Relaxed surfaces of ScSe2MgLiTe (R3m)

Miller indices refer to the conventional cell with roughly a = 4.0 Å, c = 30.6 Å. A slab's termination, or an adsorbate's site, needn't be the most stable one. Unless it was free, the lattice is the bulk crystal's, which may come from another functional.

A (0001) slab (4 Li, 4 Mg, 4 Sc, 8 Se and 4 Te atoms), relaxed in r2SCAN with the first 14 atoms held:
24
Lattice="4.0556 0 0 0 7.0246 0 0 0 35.4461" pbc="T T F"
Se 0 0 12.451
Se 2.028 3.512 12.451
Mg 0 0 15.015
Mg 2.028 3.512 15.015
Se 2.028 1.171 16.068
Se 0 4.683 16.068
Li 0 2.342 17.723
Li 2.028 5.854 17.723
Te 0 0 19.576
Te 2.028 3.512 19.576
Sc 2.028 1.171 21.329
Sc 0 4.683 21.329
Se 0 2.342 22.724
Se 2.028 5.854 22.724
Li 0 6.973 8.214
Te 2.028 1.232 9.284
Te 0 4.615 9.305
Sc 2.028 5.839 11.02
Sc 0 2.348 11.092
Mg 0 2.432 25.264
Mg 2.028 5.792 25.319
Se 0 0.051 26.328
Se 2.028 3.494 26.358
Li 2.028 1.208 27.307

A (11-20) slab (6 Li, 6 Mg, 6 Sc, 12 Se and 6 Te atoms), relaxed in r2SCAN with the first 12 atoms held:
36
Lattice="7.0246 0 0 2.3415 10.2731 0 0 0 25.0391" pbc="T T F"
Sc 7.025 0.016 11.506
Se 4.683 1.411 11.506
Mg 4.683 3.975 11.506
Se 2.342 5.028 11.506
Li 7.025 6.683 11.506
Te 4.683 8.536 11.506
Sc 3.512 0.016 13.533
Se 1.171 1.411 13.533
Mg 1.171 3.975 13.533
Se 5.854 5.028 13.533
Li 3.512 6.683 13.533
Te 8.195 8.536 13.533
Te 4.631 8.742 7.154
Se 4.915 1.315 7.362
Se 2.255 4.99 7.369
Li 7.159 6.528 7.698
Sc 0.096 0.028 7.813
Mg 4.312 3.689 7.814
Li 3.532 6.75 8.842
Sc 5.89 10.256 9.334
Mg 1.165 4.065 9.436
Se 5.795 5.031 9.393
Te 8.186 8.468 9.473
Se 1.278 1.475 9.575
Se 4.79 1.475 15.464
Mg 4.677 4.065 15.603
Se 2.283 5.031 15.646
Te 4.673 8.468 15.567
Sc 2.378 10.256 15.705
Li 7.044 6.75 16.197
Sc 3.608 0.028 17.226
Mg 7.824 3.689 17.225
Li 3.647 6.528 17.341
Se 1.403 1.315 17.678
Se 5.768 4.99 17.67
Te 8.143 8.742 17.885

A (0001) slab (2 Li, 2 Mg, 2 Sc, 4 Se and 2 Te atoms), relaxed in r2SCAN with the first 6 atoms held:
12
Lattice="4.0556 0 0 -2.0278 3.5123 0 0 0 33.5934" pbc="T T F"
Mg 0 2.342 13.162
Se 0 0 14.216
Li 2.028 1.171 15.87
Te 0 2.342 17.723
Sc 0 0 19.476
Se 2.028 1.171 20.871
Te 0 0 7.42
Sc 2.028 1.171 9.209
Se 0 2.342 10.632
Mg 2.028 1.171 23.327
Se 0 2.342 24.589
Li 0 0 25.718

A (0001) slab (2 Li, 2 Mg, 2 Sc, 4 Se and 2 Te atoms), relaxed in r2SCAN with the first 6 atoms held:
12
Lattice="4.0556 0 0 -2.0278 3.5123 0 0 0 33.5934" pbc="T T F"
Mg 0 2.342 13.162
Se 0 0 14.216
Li 2.028 1.171 15.87
Te 0 2.342 17.723
Sc 0 0 19.476
Se 2.028 1.171 20.871
Te 0 0 7.421
Sc 2.028 1.171 9.211
Se 0 2.342 10.633
Mg 2.028 1.171 23.347
Se 0 2.342 24.583
Li 0 0 25.84

A (01-15) slab (5 Li, 5 Mg, 5 Sc, 10 Se and 5 Te atoms), relaxed in r2SCAN with the first 8 atoms held:
30
Lattice="4.0556 0 0 2.0278 11.8238 0 0 0 28.3758" pbc="T T F"
Mg 2.028 10.64 11.771
Se 4.056 6.674 13.553
Sc 2.028 4.882 13.88
Te 4.056 2.779 14.029
Li 2.028 0.59 14.129
Se 2.028 10.396 14.327
Mg 4.056 8.901 14.823
Se 2.028 4.935 16.605
Se 4.056 9.998 7.522
Te 4.056 6.263 7.894
Sc 2.028 8.426 8.064
Se 4.056 2.002 8.217
Li 2.028 3.716 8.155
Mg 2.028 0.494 8.588
Li 4.056 2.142 10.736
Sc 4.056 6.52 10.749
Se 2.028 8.328 10.695
Te 2.028 4.435 11.056
Se 2.028 0.283 11.314
Sc 4.056 3.148 16.825
Te 2.028 0.991 17.001
Li 2.028 10.69 17.058
Se 4.056 8.693 17.403
Mg 2.028 7.198 17.814
Se 4.056 3.04 19.709
Sc 2.028 1.207 19.75
Li 4.056 9.273 19.967
Mg 4.056 5.462 20.244
Se 2.028 6.901 20.397
Te 2.028 11.174 20.502

A (01-18) slab (5 Li, 5 Mg, 5 Sc, 10 Se and 5 Te atoms), relaxed in r2SCAN with the first 12 atoms held:
30
Lattice="4.0556 0 0 0 13.9018 0 0 0 27.7831" pbc="T T F"
Se 2.028 12.096 12.391
Mg 0 10.529 12.547
Li 0 0.206 12.641
Te 2.028 2.364 13.024
Sc 0 4.448 13.34
Se 2.028 6.268 13.415
Se 0 9.73 14.987
Mg 2.028 8.163 15.142
Li 2.028 11.741 15.236
Te 0 13.899 15.62
Sc 2.028 2.082 15.935
Se 0 3.902 16.01
Te 2.028 7.313 7.684
Li 0 5.628 7.891
Se 2.028 10.969 8.238
Sc 0 9.345 8.449
Se 0 0.566 9.874
Mg 2.028 12.923 9.919
Li 2.028 2.085 10.213
Te 0 4.661 10.372
Sc 2.028 6.734 10.737
Se 0 8.54 10.93
Se 2.028 7.417 17.55
Li 0 9.428 17.719
Mg 0 5.894 17.854
Sc 0 13.43 18.345
Te 2.028 11.463 18.525
Se 2.028 1.363 18.63
Mg 2.028 3.596 19.795
Se 0 4.909 20.197
